Relaxed structures from a DFT study of W on Rh's site at the 1/2⟨110⟩ 60° dislocation in Rh (Fm-3m)

They can include metastable forms and reference structures, such as a clean host or a free molecule. Learned potentials proposed many of the starting structures, and made any amorphous part.

The defect in the dipole's cell (Rh629W), relaxed in PBEsol with the first 423 atoms held:
630
Lattice="40.6923 0 -0.6684 1.2043 26.2167 0.6924 0 0 8.0214" pbc="T T T"
Rh 19.523 1.009 -0.283
Rh 39.639 9.877 -0.299
Rh 21.156 3.115 -0.21
Rh 22.783 5.244 -0.15
Rh 38.204 7.618 -0.202
Rh 35.098 9.699 -0.171
Rh 36.579 11.949 -0.233
Rh 36.815 5.379 -0.078
Rh 24.398 7.395 -0.107
Rh 29.011 7.377 -0.102
Rh 19.806 7.525 -0.113
Rh 33.62 7.463 -0.122
Rh 25.966 9.565 -0.075
Rh 30.534 9.587 -0.102
Rh 21.406 9.667 -0.066
Rh 27.502 11.751 -0.056
Rh 32.038 11.811 -0.119
Rh 40.088 3.338 0.003
Rh 22.964 11.813 -0.026
Rh 24.514 13.964 0.006
Rh 2.021 7.829 0.24
Rh 0.868 5.543 0.703
Rh 2.701 1.299 0.774
Rh 7.524 1.367 0.937
Rh 4.237 3.482 0.891
Rh 40.325 14.306 0.942
Rh 17.13 1.117 1.041
Rh 12.33 1.321 1.006
Rh 9.119 3.534 1.036
Rh 40.47 7.722 1.049
Rh 38.845 12.043 1.031
Rh 18.78 3.206 1.115
Rh 13.991 3.427 1.091
Rh 5.761 5.64 1.101
Rh 37.373 9.78 1.11
Rh 20.435 5.313 1.179
Rh 15.682 5.508 1.171
Rh 10.679 5.668 1.161
Rh 22.096 7.448 1.227
Rh 26.704 7.371 1.234
Rh 31.317 7.41 1.23
Rh 35.918 7.533 1.186
Rh 17.535 7.624 1.223
Rh 13.092 7.872 1.235
Rh 32.817 9.634 1.207
Rh 34.31 11.87 1.167
Rh 39.172 5.462 1.281
Rh 8.712 7.89 1.279
Rh 23.683 9.601 1.267
Rh 28.251 9.561 1.252
Rh 19.139 9.757 1.275
Rh 14.644 9.988 1.295
Rh 10.167 10.113 1.344
Rh 25.233 11.763 1.299
Rh 29.769 11.771 1.255
Rh 20.701 11.896 1.32
Rh 16.198 12.118 1.341
Rh 4.257 7.856 1.431
Rh 5.706 10.07 1.444
Rh 7.198 12.293 1.428
Rh 11.697 12.292 1.371
Rh 22.263 14.033 1.359
Rh 17.765 14.255 1.383
Rh 13.247 14.443 1.402
Rh 8.709 14.504 1.432
Rh 19.325 16.389 1.43
Rh 14.805 16.59 1.442
Rh 2.382 25.305 1.436
Rh 2.685 12.212 1.54
Rh 4.172 14.444 1.496
Rh 1.112 16.556 1.548
Rh 5.676 16.668 1.478
Rh 10.244 16.691 1.451
Rh 20.916 18.511 1.486
Rh 16.405 18.732 1.489
Rh 2.59 18.792 1.498
Rh 7.199 18.879 1.478
Rh 11.812 18.861 1.483
Rh 18.137 20.854 1.539
Rh 4.077 21.012 1.474
Rh 13.427 21.012 1.526
Rh 8.749 21.069 1.501
Rh 5.6 23.218 1.488
Rh 7.151 25.407 1.544
Rh 1.209 9.975 1.613
Rh 19.818 22.943 1.608
Rh 15.054 23.141 1.586
Rh 10.326 23.24 1.551
Rh 11.919 25.398 1.622
Rh 21.478 25.03 1.687
Rh 16.687 25.248 1.658
Rh 0.304 1.219 2.051
Rh 1.797 3.434 2.077
Rh 5.11 1.342 2.204
Rh 9.931 1.367 2.315
Rh 6.673 3.512 2.323
Rh 3.327 5.594 2.303
Rh 41.111 12.137 2.288
Rh 19.523 1.009 2.391
Rh 14.732 1.227 2.363
Rh 16.392 3.313 2.441
Rh 11.568 3.517 2.406
Rh 39.639 9.877 2.374
Rh 36.579 11.949 2.441
Rh 21.156 3.115 2.464
Rh 22.783 5.244 2.524
Rh 18.073 5.403 2.511
Rh 13.223 5.612 2.504
Rh 8.193 5.663 2.482
Rh 38.204 7.618 2.472
Rh 35.098 9.699 2.502
Rh 36.815 5.379 2.596
Rh 24.398 7.395 2.567
Rh 29.011 7.377 2.572
Rh 19.806 7.525 2.561
Rh 33.62 7.463 2.552
Rh 15.296 7.746 2.563
Rh 10.905 7.923 2.589
Rh 25.966 9.565 2.599
Rh 30.534 9.587 2.572
Rh 21.406 9.667 2.608
Rh 16.886 9.868 2.619
Rh 22.964 11.813 2.648
Rh 27.502 11.751 2.618
Rh 32.038 11.811 2.554
Rh 40.088 3.338 2.677
Rh 6.492 7.859 2.666
Rh 7.936 10.096 2.723
Rh 12.404 10.082 2.652
Rh 18.446 12.002 2.666
Rh 13.949 12.223 2.691
Rh 9.446 12.31 2.731
Rh 24.514 13.964 2.68
Rh 20.013 14.139 2.709
Rh 15.511 14.36 2.73
Rh 4.946 12.263 2.812
Rh 6.442 14.485 2.795
Rh 10.978 14.492 2.751
Rh 21.568 16.268 2.755
Rh 17.072 16.499 2.775
Rh 3.393 16.621 2.843
Rh 7.96 16.694 2.798
Rh 12.528 16.655 2.783
Rh 18.676 18.633 2.826
Rh 4.893 18.845 2.82
Rh 14.114 18.809 2.823
Rh 9.506 18.885 2.816
Rh 6.413 21.054 2.822
Rh 3.238 23.165 2.794
Rh 4.764 25.371 2.82
Rh 2.021 7.829 2.913
Rh 3.464 10.04 2.855
Rh 1.901 14.385 2.884
Rh 20.527 20.749 2.879
Rh 15.775 20.943 2.871
Rh 11.086 21.055 2.852
Rh 17.43 23.051 2.935
Rh 7.963 23.243 2.859
Rh 12.687 23.206 2.908
Rh 9.538 25.418 2.928
Rh 19.08 25.14 3.009
Rh 14.3 25.339 2.979
Rh 2.701 1.299 3.447
Rh 0.868 5.543 3.376
Rh 7.524 1.367 3.611
Rh 4.237 3.482 3.565
Rh 40.325 14.306 3.616
Rh 17.13 1.117 3.714
Rh 12.33 1.321 3.679
Rh 9.119 3.534 3.71
Rh 40.47 7.722 3.722
Rh 38.845 12.043 3.705
Rh 18.78 3.206 3.788
Rh 13.991 3.427 3.765
Rh 15.682 5.508 3.845
Rh 5.761 5.64 3.775
Rh 10.679 5.668 3.835
Rh 37.373 9.78 3.784
Rh 34.31 11.87 3.84
Rh 20.435 5.313 3.852
Rh 22.096 7.448 3.901
Rh 26.704 7.371 3.908
Rh 31.317 7.41 3.904
Rh 35.918 7.533 3.86
Rh 17.535 7.624 3.897
Rh 13.092 7.872 3.909
Rh 23.683 9.601 3.941
Rh 28.251 9.561 3.926
Rh 32.817 9.634 3.881
Rh 19.139 9.757 3.949
Rh 29.769 11.771 3.929
Rh 39.172 5.462 3.955
Rh 8.712 7.89 3.953
Rh 14.644 9.988 3.969
Rh 10.167 10.113 4.018
Rh 25.233 11.763 3.972
Rh 20.7 11.896 3.994
Rh 16.198 12.118 4.015
Rh 11.697 12.292 4.044
Rh 22.263 14.033 4.033
Rh 4.257 7.856 4.105
Rh 5.706 10.07 4.117
Rh 7.198 12.293 4.102
Rh 17.765 14.255 4.057
Rh 13.247 14.443 4.076
Rh 8.709 14.504 4.106
Rh 19.325 16.389 4.104
Rh 14.805 16.59 4.116
Rh 10.244 16.691 4.125
Rh 4.077 21.012 4.148
Rh 2.382 25.305 4.11
Rh 2.685 12.212 4.213
Rh 4.172 14.444 4.17
Rh 1.112 16.556 4.222
Rh 5.676 16.668 4.152
Rh 20.916 18.511 4.16
Rh 16.405 18.732 4.162
Rh 2.59 18.792 4.172
Rh 7.199 18.879 4.152
Rh 11.812 18.861 4.156
Rh 18.137 20.854 4.213
Rh 13.427 21.012 4.2
Rh 8.749 21.069 4.175
Rh 5.6 23.218 4.161
Rh 10.326 23.24 4.225
Rh 7.151 25.407 4.217
Rh 1.209 9.975 4.286
Rh 19.818 22.943 4.282
Rh 15.054 23.141 4.26
Rh 16.687 25.248 4.332
Rh 11.919 25.398 4.295
Rh 21.478 25.03 4.36
Rh 0.304 1.219 4.725
Rh 1.797 3.434 4.751
Rh 5.11 1.342 4.877
Rh 14.732 1.227 5.036
Rh 9.931 1.367 4.989
Rh 6.672 3.512 4.996
Rh 3.327 5.594 4.977
Rh 39.639 9.877 5.048
Rh 41.111 12.137 4.962
Rh 19.523 1.009 5.065
Rh 21.156 3.115 5.138
Rh 16.392 3.313 5.115
Rh 11.568 3.517 5.079
Rh 38.204 7.618 5.146
Rh 36.579 11.949 5.114
Rh 22.783 5.244 5.198
Rh 18.073 5.403 5.184
Rh 13.223 5.612 5.177
Rh 8.193 5.663 5.156
Rh 24.398 7.395 5.241
Rh 29.011 7.377 5.246
Rh 19.806 7.525 5.234
Rh 33.62 7.463 5.226
Rh 15.296 7.746 5.237
Rh 30.534 9.587 5.246
Rh 35.098 9.699 5.176
Rh 32.038 11.811 5.228
Rh 40.088 3.338 5.35
Rh 36.815 5.379 5.27
Rh 6.492 7.859 5.34
Rh 10.905 7.923 5.263
Rh 25.966 9.565 5.272
Rh 21.406 9.667 5.282
Rh 16.886 9.868 5.293
Rh 12.404 10.082 5.325
Rh 22.964 11.813 5.321
Rh 27.502 11.751 5.292
Rh 18.446 12.002 5.34
Rh 7.936 10.096 5.397
Rh 13.949 12.223 5.365
Rh 9.446 12.31 5.404
Rh 24.514 13.964 5.353
Rh 20.013 14.139 5.382
Rh 15.511 14.36 5.403
Rh 10.978 14.492 5.425
Rh 21.568 16.268 5.429
Rh 17.072 16.499 5.448
Rh 3.464 10.04 5.529
Rh 4.946 12.263 5.486
Rh 6.442 14.485 5.469
Rh 3.393 16.621 5.517
Rh 7.96 16.694 5.472
Rh 12.528 16.655 5.456
Rh 18.676 18.633 5.5
Rh 4.893 18.845 5.494
Rh 14.114 18.809 5.497
Rh 9.506 18.885 5.49
Rh 15.775 20.943 5.544
Rh 6.413 21.054 5.496
Rh 11.086 21.055 5.526
Rh 3.238 23.165 5.468
Rh 7.963 23.243 5.533
Rh 4.764 25.371 5.494
Rh 2.021 7.829 5.587
Rh 1.901 14.385 5.557
Rh 20.527 20.749 5.552
Rh 17.43 23.051 5.608
Rh 12.687 23.206 5.582
Rh 9.538 25.418 5.602
Rh 19.08 25.14 5.682
Rh 14.3 25.339 5.653
Rh 0.868 5.543 6.05
Rh 2.701 1.299 6.121
Rh 4.237 3.482 6.239
Rh 7.524 1.367 6.284
Rh 40.325 14.306 6.29
Rh 17.13 1.117 6.388
Rh 12.33 1.321 6.353
Rh 13.991 3.427 6.438
Rh 9.119 3.534 6.383
Rh 5.761 5.64 6.449
Rh 40.47 7.722 6.396
Rh 38.845 12.043 6.378
Rh 18.78 3.206 6.462
Rh 20.435 5.313 6.526
Rh 15.682 5.508 6.518
Rh 10.679 5.668 6.509
Rh 35.918 7.533 6.533
Rh 37.373 9.78 6.457
Rh 34.31 11.87 6.514
Rh 39.172 5.462 6.629
Rh 22.096 7.448 6.574
Rh 26.704 7.371 6.581
Rh 31.317 7.41 6.577
Rh 17.535 7.624 6.571
Rh 8.712 7.89 6.627
Rh 13.092 7.872 6.583
Rh 23.683 9.601 6.614
Rh 28.251 9.561 6.599
Rh 32.817 9.634 6.554
Rh 19.139 9.757 6.622
Rh 14.644 9.988 6.643
Rh 25.233 11.763 6.646
Rh 29.769 11.771 6.602
Rh 10.167 10.113 6.691
Rh 20.701 11.896 6.667
Rh 16.198 12.118 6.689
Rh 11.697 12.292 6.718
Rh 22.263 14.033 6.706
Rh 17.765 14.255 6.731
Rh 4.257 7.856 6.778
Rh 5.706 10.071 6.791
Rh 7.198 12.293 6.775
Rh 4.172 14.444 6.843
Rh 13.247 14.443 6.75
Rh 8.709 14.504 6.78
Rh 19.325 16.389 6.778
Rh 14.805 16.59 6.79
Rh 5.676 16.668 6.826
Rh 10.244 16.691 6.799
Rh 20.916 18.511 6.834
Rh 16.405 18.732 6.836
Rh 2.59 18.792 6.846
Rh 7.199 18.879 6.826
Rh 11.812 18.861 6.83
Rh 4.077 21.012 6.821
Rh 8.749 21.069 6.848
Rh 5.6 23.218 6.835
Rh 2.382 25.305 6.784
Rh 2.685 12.212 6.887
Rh 1.112 16.556 6.895
Rh 18.137 20.854 6.886
Rh 13.427 21.012 6.874
Rh 15.054 23.141 6.934
Rh 10.326 23.24 6.898
Rh 7.151 25.407 6.891
Rh 1.209 9.975 6.96
Rh 19.818 22.943 6.956
Rh 21.478 25.03 7.035
Rh 16.687 25.248 7.006
Rh 11.919 25.398 6.969
Rh 0.304 1.219 7.398
Rh 1.797 3.434 7.424
Rh 5.11 1.342 7.551
Rh 41.111 12.137 7.635
Rh 14.732 1.227 7.71
Rh 9.931 1.367 7.662
Rh 6.672 3.512 7.67
Rh 3.327 5.594 7.651
Rh 16.392 3.313 7.788
Rh 11.568 3.517 7.753
Rh 8.193 5.663 7.829
Rh 18.073 5.403 7.858
Rh 13.223 5.612 7.851
Rh 15.296 7.746 7.911
Rh 10.905 7.924 7.936
Rh 6.492 7.859 8.014
Rh 16.886 9.868 7.967
Rh 12.404 10.082 7.999
Rh 18.446 12.002 8.014
Rh 13.949 12.223 8.038
Rh 7.936 10.096 8.07
Rh 9.446 12.31 8.078
Rh 20.013 14.139 8.057
Rh 15.511 14.36 8.078
Rh 6.442 14.485 8.143
Rh 10.978 14.492 8.1
Rh 21.568 16.268 8.102
Rh 17.072 16.499 8.123
Rh 7.96 16.694 8.146
Rh 12.528 16.655 8.131
Rh 3.238 23.165 8.142
Rh 3.464 10.04 8.202
Rh 4.946 12.263 8.16
Rh 1.901 14.385 8.232
Rh 3.393 16.621 8.191
Rh 18.676 18.633 8.174
Rh 4.893 18.845 8.168
Rh 14.114 18.809 8.171
Rh 9.506 18.885 8.164
Rh 20.527 20.749 8.227
Rh 15.775 20.943 8.219
Rh 6.413 21.054 8.171
Rh 11.086 21.055 8.2
Rh 7.963 23.243 8.207
Rh 4.764 25.371 8.168
Rh 17.43 23.051 8.283
Rh 12.687 23.206 8.256
Rh 14.3 25.339 8.327
Rh 9.538 25.418 8.276
Rh 19.08 25.14 8.357
Rh 24.291 0.857 -0.243
Rh 29.062 0.851 -0.163
Rh 25.884 3.015 -0.172
Rh 33.526 14.039 -0.164
Rh 33.844 0.965 -0.06
Rh 30.611 3.038 -0.111
Rh 35.339 3.164 -0.056
Rh 27.461 5.188 -0.124
Rh 32.134 5.245 -0.098
Rh 29.013 13.962 -0.052
Rh 38.6 1.124 0.007
Rh 26.045 16.139 0.033
Rh 23.12 18.384 0.142
Rh 27.5 18.366 0.098
Rh 25.54 20.589 0.217
Rh 30.449 20.616 0.287
Rh 27.103 22.722 0.342
Rh 22.218 22.829 0.286
Rh 23.878 24.935 0.371
Rh 28.688 24.888 0.447
W 31.975 22.739 0.497
Rh 33.489 24.943 0.6
Rh 35.346 20.71 0.671
Rh 36.809 22.917 0.705
Rh 38.297 25.129 0.701
Rh 40.089 20.875 0.786
Rh 41.568 23.093 0.764
Rh 38.699 18.637 0.908
Rh 37.265 16.377 1.006
Rh 26.676 0.835 1.127
Rh 21.909 0.918 1.071
Rh 23.522 3.05 1.143
Rh 35.793 14.117 1.094
Rh 34.189 18.422 1.125
Rh 31.445 0.887 1.229
Rh 28.246 3.016 1.191
Rh 25.124 5.201 1.199
Rh 29.798 5.204 1.227
Rh 34.472 5.306 1.248
Rh 31.266 13.989 1.236
Rh 32.746 16.211 1.194
Rh 36.213 1.033 1.312
Rh 32.972 3.093 1.256
Rh 37.709 3.247 1.306
Rh 26.764 13.943 1.32
Rh 28.273 16.158 1.328
Rh 23.808 16.173 1.399
Rh 29.715 18.384 1.391
Rh 25.307 18.33 1.461
Rh 22.985 20.644 1.546
Rh 28.014 20.594 1.573
Rh 24.641 22.739 1.644
Rh 29.571 22.739 1.73
Rh 26.284 24.887 1.737
Rh 32.906 20.658 1.775
Rh 31.101 24.913 1.846
Rh 34.391 22.824 1.956
Rh 35.905 25.034 1.999
Rh 37.731 20.795 2.098
Rh 39.198 23.009 2.074
Rh 40.693 25.223 2.07
Rh 40.986 18.721 2.195
Rh 39.53 16.474 2.271
Rh 36.431 18.535 2.329
Rh 24.29 0.859 2.43
Rh 38.059 14.212 2.35
Rh 35.002 16.279 2.435
Rh 29.05 0.866 2.52
Rh 25.883 3.016 2.501
Rh 33.527 14.042 2.51
Rh 33.826 0.948 2.611
Rh 30.611 3.041 2.563
Rh 35.337 3.162 2.618
Rh 27.462 5.187 2.551
Rh 32.134 5.245 2.576
Rh 29.013 13.961 2.622
Rh 30.505 16.17 2.608
Rh 31.949 18.387 2.615
Rh 38.602 1.126 2.68
Rh 26.044 16.14 2.706
Rh 23.121 18.384 2.815
Rh 27.498 18.366 2.773
Rh 1.739 20.95 2.802
Rh 25.515 20.583 2.89
Rh 30.447 20.598 2.962
Rh 27.059 22.717 3.023
Rh 22.219 22.83 2.959
Rh 23.879 24.937 3.044
Rh 31.959 22.766 3.123
Rh 28.69 24.881 3.122
Rh 35.345 20.721 3.346
Rh 33.506 24.954 3.279
Rh 36.837 22.917 3.387
Rh 41.565 23.092 3.439
Rh 38.307 25.133 3.374
Rh 40.089 20.874 3.459
Rh 38.699 18.636 3.581
Rh 21.91 0.918 3.745
Rh 37.264 16.377 3.678
Rh 26.668 0.836 3.8
Rh 23.522 3.05 3.817
Rh 35.793 14.117 3.767
Rh 34.189 18.428 3.801
Rh 31.44 0.883 3.903
Rh 28.245 3.015 3.867
Rh 32.972 3.091 3.929
Rh 25.123 5.201 3.872
Rh 29.798 5.204 3.901
Rh 34.472 5.305 3.922
Rh 31.266 13.99 3.912
Rh 32.747 16.214 3.869
Rh 36.213 1.034 3.985
Rh 37.709 3.247 3.98
Rh 26.765 13.944 3.993
Rh 28.274 16.157 4.002
Rh 23.807 16.173 4.073
Rh 25.306 18.327 4.136
Rh 29.717 18.387 4.062
Rh 22.977 20.642 4.221
Rh 28.013 20.594 4.245
Rh 24.63 22.739 4.32
Rh 32.898 20.672 4.44
Rh 29.531 22.738 4.415
Rh 26.276 24.89 4.411
Rh 31.092 24.91 4.525
Rh 34.426 22.827 4.641
Rh 35.908 25.034 4.672
Rh 40.695 25.224 4.744
Rh 37.734 20.789 4.773
Rh 39.202 23.009 4.751
Rh 39.53 16.474 4.945
Rh 40.985 18.721 4.869
Rh 38.059 14.211 5.024
Rh 36.434 18.532 5.002
Rh 24.29 0.858 5.105
Rh 35.004 16.276 5.107
Rh 29.048 0.864 5.176
Rh 25.883 3.016 5.176
Rh 30.61 3.041 5.237
Rh 27.462 5.187 5.222
Rh 32.134 5.245 5.25
Rh 33.526 14.041 5.184
Rh 33.829 0.95 5.289
Rh 35.338 3.164 5.291
Rh 29.013 13.961 5.297
Rh 30.507 16.179 5.28
Rh 31.956 18.405 5.291
Rh 38.602 1.125 5.354
Rh 26.045 16.14 5.381
Rh 27.497 18.368 5.448
Rh 23.121 18.384 5.489
Rh 1.74 20.949 5.475
Rh 25.516 20.583 5.562
Rh 30.462 20.616 5.632
Rh 22.22 22.829 5.633
Rh 27.062 22.715 5.682
Rh 23.878 24.936 5.72
Rh 28.685 24.88 5.792
Rh 31.992 22.781 5.886
Rh 33.512 24.963 5.942
Rh 35.336 20.714 6.014
Rh 36.839 22.917 6.046
Rh 38.306 25.133 6.049
Rh 40.091 20.874 6.134
Rh 41.566 23.092 6.112
Rh 38.699 18.637 6.255
Rh 21.909 0.918 6.419
Rh 35.793 14.116 6.441
Rh 37.265 16.376 6.352
Rh 26.675 0.835 6.474
Rh 28.245 3.016 6.542
Rh 23.522 3.05 6.491
Rh 25.124 5.2 6.546
Rh 32.746 16.213 6.542
Rh 34.202 18.406 6.473
Rh 31.449 0.891 6.578
Rh 32.973 3.093 6.603
Rh 29.798 5.203 6.576
Rh 34.472 5.306 6.596
Rh 31.266 13.989 6.585
Rh 36.213 1.033 6.658
Rh 37.71 3.247 6.654
Rh 26.764 13.944 6.667
Rh 23.807 16.173 6.747
Rh 28.275 16.16 6.675
Rh 29.717 18.391 6.731
Rh 25.306 18.329 6.812
Rh 22.982 20.643 6.895
Rh 28.02 20.601 6.919
Rh 24.638 22.737 6.995
Rh 32.87 20.65 7.1
Rh 29.574 22.748 7.092
Rh 26.282 24.886 7.086
Rh 31.111 24.912 7.21
Rh 34.388 22.817 7.322
Rh 35.902 25.031 7.347
Rh 37.728 20.794 7.446
Rh 39.197 23.008 7.425
Rh 40.692 25.222 7.419
Rh 40.985 18.721 7.543
Rh 39.53 16.474 7.619
Rh 38.059 14.212 7.698
Rh 36.434 18.532 7.678
Rh 35.005 16.271 7.783
Rh 30.505 16.181 7.954
Rh 31.951 18.389 7.966
Rh 1.74 20.95 8.149
